Relaxed point defects in AuAgGa2Te2Se2 (C2)

Each is one defect in a periodic cell, named by the atoms that it adds and removes. Nearby atoms may have rearranged, and its site needn't be the most stable one. Unless it was free, the lattice is the bulk crystal's, which may come from another functional.

Au in place of one Se atom (Ag6Au7Ga12Se11Te12, charge -1), loosely relaxed in r2SCAN+rVV10:
48
Lattice="-8.8129 5.7585 -4.3296 -8.8129 -5.7585 -4.3296 -8.496 0 8.6106" pbc="T T T"
Se -13.258 -1.356 -6.485
Au -13.327 0.594 -4.596
Te -15.602 1.901 -4.607
Te -10.752 1.313 -4.374
Ga -17.536 0.096 -4.329
Te -11.172 -3.855 -4.054
Au -9.277 -5.636 -3.764
Ag -15.102 -2.761 -2.502
Se -17.426 -1.403 -2.369
Ag -10.95 3.17 -2.385
Ga -15.198 3.093 -2.322
Au -8.813 -1.242 -2.209
Ga -6.457 3 -2.183
Se -13.212 4.503 -2.223
Se -13.029 -1.178 -2.044
Se -4.055 -1.254 -1.906
Se -8.534 4.337 -1.928
Ga -10.941 -2.407 -1.61
Au -17.728 0.383 -0.605
Te -6.714 1.253 -0.24
Te -15.322 1.571 -0.188
Te -11.068 -4.566 -0.059
Te -15.351 -4.195 -0.079
Ga -13.217 0.047 0.022
Te -11.062 1.611 0.019
Ga -4.344 0.165 0.083
Te -19.817 1.731 0.12
Au -9.749 -0.846 0.213
Ga -21.847 0.066 0.156
Au -13.491 5.52 0.454
Ag -15.152 3.482 1.749
Ag -10.812 -2.784 2.013
Se -13.113 -1.336 2.049
Se -17.009 -1.2 2.012
Ga -15.147 -2.724 2.077
Ag -19.257 -2.587 2.14
Ga -10.679 3.027 2.158
Se -17.476 4.612 2.24
Ga -19.37 3.087 2.318
Se -8.459 -1.359 2.392
Se -12.693 4.356 2.535
Te -15.181 1.831 4.106
Te -15.223 -4.285 4.214
Ga -16.853 -0.242 4.235
Te -10.727 1.517 4.3
Ga -8.648 -0.011 4.418
Au -13.104 0.165 4.375
Ag -14.816 -1.849 5.481

Au in place of one Te atom (Ag6Au7Ga12Se12Te11, charge +1), loosely relaxed in r2SCAN+rVV10:
48
Lattice="-8.8129 5.7585 -4.3296 -8.8129 -5.7585 -4.3296 -8.496 0 8.6106" pbc="T T T"
Au -17.856 0.001 -8.391
Se -13.575 -1.16 -6.481
Ga -17.438 -0.052 -4.361
Te -10.821 1.585 -4.358
Te -11.106 -4.133 -4.349
Te -15.373 1.627 -4.346
Au -13.137 0.282 -3.953
Au -21.96 0.128 -3.759
Ag -15.275 -2.645 -2.388
Ag -6.443 -2.488 -2.296
Ga -6.566 2.969 -2.327
Ga -10.842 -2.7 -2.201
Se -17.558 -1.312 -2.231
Se -8.828 -1.275 -2.229
Ga -15.276 3.086 -2.16
Ag -11.183 3.266 -2.235
Se -13.374 4.607 -2.185
Se -12.921 -1.404 -2.024
Se -8.642 4.255 -2.032
Te -6.523 1.434 -0.192
Te -10.807 -4.355 -0.134
Ga -13.114 0.049 -0.077
Te -15.315 1.412 -0.111
Te -15.283 -4.18 -0.023
Ga -21.844 0.035 0.036
Ga -4.371 -0.022 -0.004
Te -19.729 1.593 -0.01
Te -11 1.606 0.011
Au -8.866 0.029 0.115
Au -17.701 -0.102 0.182
Se -13.228 -1.482 1.85
Ag -10.777 -2.636 1.997
Ag -15.155 2.986 2.105
Ga -19.531 3.096 2.121
Se -17.429 4.376 2.143
Ga -15.312 -2.786 2.174
Ag -19.73 -2.273 2.175
Ga -10.714 3.018 2.172
Se -8.511 -1.337 2.333
Se -17.209 -1.308 2.393
Se -12.855 4.246 2.467
Au -12.47 0.018 3.595
Te -15.194 -4.299 4.271
Ga -8.536 -0.067 4.417
Ga -17.089 0.164 4.375
Au -14.845 1.314 4.389
Te -10.613 1.618 4.413
Se -12.653 -1.201 6.505

Au in place of one Te atom (Ag6Au7Ga12Se12Te11, charge -1), relaxed in r2SCAN+rVV10:
48
Lattice="-8.8129 5.7585 -4.3296 -8.8129 -5.7585 -4.3296 -8.496 0 8.6106" pbc="T T T"
Au -18.292 0.01 -7.753
Te -10.415 1.52 -4.475
Te -11.231 -4.105 -4.375
Ga -17.456 0.086 -4.15
Te -15.24 1.557 -4.199
Au -22.062 -0.042 -3.943
Au -12.763 0.494 -3.804
Ga -6.273 3.404 -2.622
Ag -15.286 -2.68 -2.49
Ag -10.912 3.341 -2.505
Ag -6.601 -2.935 -2.33
Se -8.895 -1.499 -2.343
Se -13.238 4.535 -2.229
Ga -10.988 -2.714 -2.143
Se -17.529 -1.314 -2.135
Ga -15.263 3.159 -2.13
Se -4.211 -1.497 -1.979
Se -12.992 -1.322 -1.954
Se -8.43 4.356 -1.73
Au -8.849 0.449 -0.685
Te -6.438 1.604 -0.444
Te -15.297 -4.225 -0.166
Te -19.57 1.739 -0.132
Te -11.052 1.748 -0.11
Te -10.874 -4.289 -0.016
Ga -4.489 -0.03 -0.022
Ga -21.655 0.169 -0.003
Te -15.229 1.574 0.013
Ga -13.094 0.067 0.067
Au -17.547 0.054 0.239
Ag -19.729 -2.681 1.734
Ag -10.739 -2.346 1.917
Ga -15.104 -2.799 1.995
Ag -15.172 3.449 2.039
Se -13.182 -1.282 2.101
Se -8.392 -1.16 2.149
Se -21.656 -0.961 2.139
Ga -19.348 3.077 2.084
Se -17.498 4.647 2.104
Se -17.234 -1.622 2.159
Ga -10.681 2.984 2.165
Se -12.712 4.347 2.441
Te -15.172 -4.485 4.028
Te -10.936 1.231 4.079
Ga -16.713 -0.316 4.169
Ga -8.643 -0.009 4.272
Au -15.283 1.767 4.315
Au -14.18 -0.643 4.707
